Tetragonal YLuK2F8 from first principles

This crystal was derived from LaAgF4 (P4/mmm; itself a constructed crystal) by replacing Ag by K, then making a 2 + 2 superlattice of La and Lu (001) planes, then replacing La by Y.

How was it computed?
The geometry is from PBEsol (GPAW, 600 eV cutoff) under symmetry constraints. Single-point runs followed with the hybrid HSE06 (VASP) and r2SCAN (GPAW). Values from the machine-learned potential SevenNet-0 follow a separate relaxation.

Computing times, on virtual CPUs of a shared Intel Xeon server
Method | k-points | One run
PBEsol (GPAW) | 5×5×1 | 2.3 min on 8 CPUs
r2SCAN (GPAW) | 5×5×1 | 18 min on 8 CPUs
HSE06 (VASP) | 3×3×1 | not given
SevenNet-0 | n/a | under 1 s on 1 CPU
One run is the wall time to compute the 24-atom cell from scratch, at fixed geometry with those k-points, plus any analysis of its bands, orbitals and charges, which differs between methods.

Where are the atoms?
data_YLuK2F8
_symmetry_space_group_name_H-M 'P4/mmm'
_symmetry_Int_Tables_number 123
_cell_length_a 3.789
_cell_length_b 3.789
_cell_length_c 24.578
_cell_angle_alpha 90
_cell_angle_beta 90
_cell_angle_gamma 90
loop_
_atom_site_label
_atom_site_fract_x
_atom_site_fract_y
_atom_site_fract_z
F1 0 0.5 0.1747
F2 0 0.5 0.074
F3 0 0.5 0.3233
F4 0 0.5 0.4255
K1 0 0 0.249
K2 0 0 0
K3 0 0 0.5
Lu1 0.5 0.5 0.1243
Y1 0.5 0.5 0.3744

K has 8 F at 2.63 Å; Y has 8 F at 2.27 Å; Lu has 8 F at 2.26 Å.

What does the calculation predict?
Property | Method and value
Band gap (eV) | PBEsol gives 6.15, HSE06 gives 8.60, r2SCAN gives 6.78
Formation energy (eV/atom) | PBEsol gives −3.673, SevenNet-0 gives −3.679
Volume per atom (Å³) | PBEsol gives 14.71, SevenNet-0 gives 15.29
Bulk modulus (GPa) | SevenNet-0 gives 65

In PBEsol the gap is indirect; the valence edge is mainly Lu f and F p.

What is known of its stability?
At 0 K, SevenNet-0 finds no imaginary vibration at the zone centre.